Relaxed structures: Fm-3m VH2(111) on I-42d ZnSiAs2(110)

11 cells of VH2(111) on 2 of ZnSiAs2(110), with [2-31] along [1-10]; the film is strained by +4.5% and −1.0% in the plane and −1.0% along its normal. The learned potential PET-MAD placed the film on the substrate, for up to three pairs of terminations. DFT then relaxed up to 6 Å on each side of the interface, with the rest of the substrate held and the rest of the film rigid, and the same atoms of each slab alone.

The interface (48 As, 88 H, 24 Si, 44 V and 24 Zn atoms), relaxed in r2SCAN+rVV10:
228
Lattice="4.6433 6.4012 0 -8.8246 6.4012 0 0 0 46.08" pbc="T T F"
As -5.364 3.942 6.904
As 1.37 3.942 6.904
As -3.099 6.998 7.209
As 3.635 6.998 7.209
Zn -0.705 3.013 7.704
Si -5.171 6.024 7.726
Si 1.563 6.024 7.726
Zn -2.796 9.414 7.704
Zn -4.47 3.272 9.148
Zn 2.264 3.272 9.148
Si -8.789 6.389 9.236
Si -2.055 6.389 9.236
As -6.554 7.196 9.2
As 0.18 7.195 9.2
As -2.142 4.024 9.341
As -4.233 10.425 9.341
As -1.049 0.818 11.194
As -3.14 7.219 11.194
Si -1.048 3.183 11.255
As 1.19 3.961 11.271
Zn -5.44 6.41 11.258
Zn 1.294 6.41 11.258
Si -3.139 9.584 11.255
As -0.901 10.363 11.271
Zn 0 0 13.218
Si -4.412 3.201 13.218
Si 2.322 3.201 13.218
As -2.178 3.96 13.168
Zn -2.091 6.401 13.218
As -4.268 10.362 13.168
As -6.531 7.242 13.268
As 0.202 7.242 13.268
As -5.486 4.041 15.145
As 1.248 4.041 15.145
Zn -1.045 3.201 15.195
Si -5.458 6.401 15.195
Si 1.276 6.401 15.195
As -3.223 7.161 15.245
As 3.511 7.161 15.245
Zn -3.136 9.602 15.195
As -6.59 7.161 17.122
As 0.144 7.161 17.122
Si 0 0 17.172
Zn -4.412 3.201 17.172
Zn 2.322 3.201 17.172
As -2.119 4.041 17.222
Si -2.091 6.401 17.172
As -4.21 10.442 17.222
As -1.074 0.841 19.099
Si -1.045 3.201 19.149
Zn -5.458 6.401 19.149
Zn 1.276 6.401 19.149
As -3.164 7.242 19.099
Si -3.136 9.602 19.149
As 1.189 3.96 19.199
As -0.901 10.362 19.199
Zn 0 0 21.126
Si -4.412 3.201 21.126
Si 2.322 3.201 21.126
As -2.178 3.96 21.076
Zn -2.091 6.401 21.126
As -4.268 10.362 21.076
As -6.531 7.242 21.176
As 0.202 7.242 21.176
Zn -1.045 3.201 23.103
As -5.486 4.041 23.053
As 1.248 4.041 23.053
Si -5.458 6.401 23.103
Si 1.276 6.401 23.103
Zn -3.136 9.602 23.103
As -3.223 7.161 23.153
As 3.511 7.161 23.153
As -2.191 4.071 25.049
As 0.096 7.2 25.01
Si -2.127 6.415 25.097
As -6.549 7.137 25.072
Zn -6.454 9.588 25.054
Zn 0.184 9.624 25.093
As -4.154 10.394 25.146
Si -4.148 12.758 25.063
As -1.107 0.885 26.893
Si -0.992 3.221 26.852
As 1.18 4.014 26.993
Zn 1.255 6.423 26.978
Zn -5.47 6.321 27.149
As -3.125 7.191 27.134
Si -3.128 9.571 27.134
As -0.879 10.291 27.198
As -4.507 10.48 28.77
As -1.972 3.839 28.87
Zn -1.68 6.285 28.899
Zn 4.488 6.503 28.949
Si -4.208 3.166 29.018
Si 2.104 3.237 29.025
As -6.579 7.299 29.106
As 0.713 7.105 29.378
H -0.962 1.376 30.568
H -0.08 4.353 30.709
H -2.192 6.612 30.683
H -4.166 8.822 30.723
H -1.344 9.402 30.741
H 2.695 4.918 30.75
H -4.972 5.942 30.766
H -3.184 11.779 30.833
H -3.023 3.653 31.013
H -7.011 8.419 31.076
V -1.343 3.159 31.337
V 2.325 6.668 31.334
V -4.453 10.596 31.344
V 1.494 3.715 31.399
V -0.495 6.104 31.42
V -8.187 7.152 31.369
V -5.422 7.659 31.397
V 0.319 8.855 31.351
V -6.235 4.742 31.505
V -3.373 5.387 31.458
V -2.606 8.277 31.494
H -2.579 1.98 31.837
H 0.232 2.488 31.919
H -1.712 4.852 31.921
H 1.131 5.408 31.915
H 3.97 5.983 31.919
H -0.995 7.74 31.919
H -5.719 9.443 31.927
H -2.889 9.986 31.945
H -4.615 4.163 31.968
H -6.622 6.471 31.967
H -3.808 7.065 31.965
H 0.744 7.221 32.072
H -1.381 3.114 33.145
H 2.4 6.591 33.136
H 1.484 3.69 33.209
H -6.266 4.854 33.231
H -3.382 5.408 33.203
H -0.509 5.999 33.199
H -8.236 7.188 33.168
H -5.385 7.758 33.194
H -2.505 8.334 33.226
H 0.388 8.95 33.175
H -4.492 10.68 33.168
V -2.612 1.904 33.684
V 0.225 2.498 33.747
V -4.647 4.231 33.748
V -1.757 4.813 33.733
V 1.133 5.418 33.738
V 3.993 5.994 33.734
V -3.752 7.131 33.746
V -0.862 7.726 33.732
V -5.725 9.487 33.74
V -2.882 10.066 33.742
V -6.627 6.582 33.75
H -1.021 1.309 34.31
H -3.008 3.625 34.3
H -0.131 4.229 34.311
H 2.742 4.815 34.314
H -5.011 5.962 34.322
H -2.119 6.541 34.319
H 0.77 7.14 34.316
H -6.981 8.305 34.315
H -4.119 8.867 34.315
H -1.254 9.448 34.314
H -3.228 11.792 34.317
H -2.643 1.943 35.554
H 0.228 2.525 35.554
H -4.628 4.271 35.554
H -1.757 4.853 35.554
H 1.114 5.435 35.554
H 3.985 6.017 35.554
H -6.612 6.599 35.554
H -3.742 7.181 35.554
H -0.871 7.762 35.554
H -5.726 9.508 35.554
H -2.855 10.09 35.554
V -1.025 1.336 36.121
V -3.009 3.664 36.121
V -0.139 4.246 36.121
V 2.732 4.828 36.121
V -4.994 5.992 36.121
V -2.123 6.574 36.121
V 0.748 7.156 36.121
V -6.979 8.319 36.121
V -4.108 8.901 36.121
V -1.237 9.483 36.121
V -3.222 11.811 36.121
H -1.388 3.053 36.707
H 1.483 3.635 36.707
H -6.244 4.799 36.707
H -3.373 5.381 36.707
H -0.502 5.963 36.707
H 2.369 6.544 36.707
H -8.228 7.127 36.707
H -5.357 7.708 36.707
H -2.487 8.29 36.707
H 0.384 8.872 36.707
H -4.471 10.618 36.707
H -1.011 1.332 37.952
H -2.996 3.66 37.952
H -0.125 4.242 37.952
H 2.746 4.824 37.952
H -4.981 5.987 37.952
H -2.11 6.569 37.952
H 0.761 7.151 37.952
H -6.965 8.315 37.952
H -4.094 8.897 37.952
H -1.224 9.479 37.952
H -3.208 11.807 37.952
V -1.374 3.039 38.45
V 1.497 3.621 38.45
V -6.229 4.785 38.45
V -3.358 5.367 38.45
V -0.488 5.949 38.45
V 2.383 6.53 38.45
V -8.214 7.112 38.45
V -5.343 7.694 38.45
V -2.472 8.276 38.45
V 0.399 8.858 38.45
V -4.457 10.604 38.45
H 0.243 2.459 39.2
H -4.612 4.205 39.2
H -1.741 4.787 39.2
H 1.129 5.369 39.2
H 4 5.95 39.2
H -6.597 6.532 39.2
H -3.726 7.114 39.2
H -0.855 7.696 39.2
H 2.016 8.278 39.2
H -5.711 9.442 39.2
H -2.84 10.024 39.2

The strained slab of Fm-3m VH2(111) alone (88 H and 44 V atoms), relaxed in r2SCAN+rVV10:
132
Lattice="4.6433 6.4012 0 -8.8246 6.4012 0 0 0 21.6" pbc="T T F"
H -1.04 1.334 6.502
H -3.024 3.662 6.502
H -0.154 4.243 6.502
H 2.717 4.826 6.502
H -5.009 5.989 6.502
H -2.138 6.571 6.502
H 0.733 7.153 6.502
H -6.994 8.317 6.502
H -4.123 8.899 6.502
H -1.252 9.481 6.502
H -3.236 11.809 6.502
V -1.403 3.07 7.296
V 1.468 3.652 7.296
V -6.259 4.816 7.296
V -3.387 5.397 7.296
V -0.517 5.979 7.296
V 2.354 6.561 7.296
V -8.243 7.143 7.295
V -5.372 7.725 7.296
V -2.501 8.307 7.295
V 0.369 8.889 7.296
V -4.486 10.635 7.296
H 0.219 2.449 7.784
H -4.637 4.195 7.784
H -1.766 4.777 7.784
H 1.105 5.358 7.784
H 3.976 5.94 7.784
H -6.621 6.522 7.784
H -3.751 7.104 7.784
H -0.88 7.686 7.784
H 1.991 8.268 7.784
H -5.735 9.432 7.784
H -2.864 10.014 7.784
H -1.39 3.079 9.038
H 1.48 3.661 9.038
H -6.246 4.825 9.038
H -3.375 5.407 9.038
H -0.504 5.989 9.038
H 2.367 6.57 9.038
H -8.23 7.152 9.038
H -5.359 7.734 9.038
H -2.489 8.316 9.038
H 0.382 8.898 9.038
H -4.473 10.644 9.038
V 0.231 2.466 9.602
V -4.624 4.212 9.602
V -1.754 4.794 9.602
V 1.117 5.376 9.602
V 3.988 5.958 9.602
V -6.609 6.54 9.602
V -3.738 7.121 9.602
V -0.867 7.703 9.602
V 2.003 8.285 9.602
V -5.723 9.449 9.602
V -2.852 10.031 9.602
H -1.021 1.283 10.176
H -3.006 3.611 10.176
H -0.135 4.193 10.176
H 2.736 4.774 10.176
H -4.991 5.938 10.176
H -2.12 6.52 10.176
H 0.751 7.102 10.176
H -6.975 8.266 10.176
H -4.104 8.848 10.176
H -1.234 9.43 10.176
H -3.218 11.758 10.176
H -2.639 1.915 11.417
H 0.232 2.497 11.417
H -4.624 4.243 11.417
H -1.753 4.825 11.417
H 1.118 5.407 11.417
H 3.989 5.988 11.417
H -6.608 6.57 11.417
H -3.737 7.152 11.417
H -0.867 7.734 11.417
H -5.722 9.48 11.417
H -2.851 10.062 11.417
V -1.021 1.308 11.984
V -3.005 3.636 11.984
V -0.134 4.218 11.984
V 2.736 4.8 11.984
V -4.99 5.964 11.984
V -2.119 6.545 11.984
V 0.752 7.127 11.984
V -6.974 8.291 11.984
V -4.104 8.873 11.984
V -1.233 9.455 11.984
V -3.217 11.783 11.984
H -1.384 3.025 12.57
H 1.487 3.607 12.57
H -6.24 4.771 12.57
H -3.369 5.352 12.57
H -0.498 5.934 12.57
H 2.373 6.516 12.57
H -8.224 7.098 12.57
H -5.353 7.68 12.57
H -2.482 8.262 12.57
H 0.388 8.844 12.57
H -4.467 10.59 12.57
H -1.007 1.304 13.815
H -2.992 3.631 13.815
H -0.121 4.213 13.815
H 2.75 4.795 13.815
H -4.976 5.959 13.815
H -2.106 6.541 13.815
H 0.765 7.123 13.815
H -6.961 8.287 13.815
H -4.09 8.869 13.815
H -1.219 9.451 13.815
H -3.204 11.778 13.815
V -1.37 3.011 14.313
V 1.501 3.593 14.313
V -6.225 4.756 14.313
V -3.354 5.338 14.313
V -0.483 5.92 14.313
V 2.387 6.502 14.313
V -8.21 7.084 14.313
V -5.339 7.666 14.313
V -2.468 8.248 14.313
V 0.403 8.83 14.313
V -4.453 10.576 14.313
H 0.247 2.431 15.063
H -4.608 4.176 15.063
H -1.737 4.758 15.063
H 1.134 5.34 15.063
H 4.004 5.922 15.063
H -6.593 6.504 15.063
H -3.722 7.086 15.063
H -0.851 7.668 15.063
H 2.02 8.25 15.063
H -5.706 9.414 15.063
H -2.836 9.996 15.063
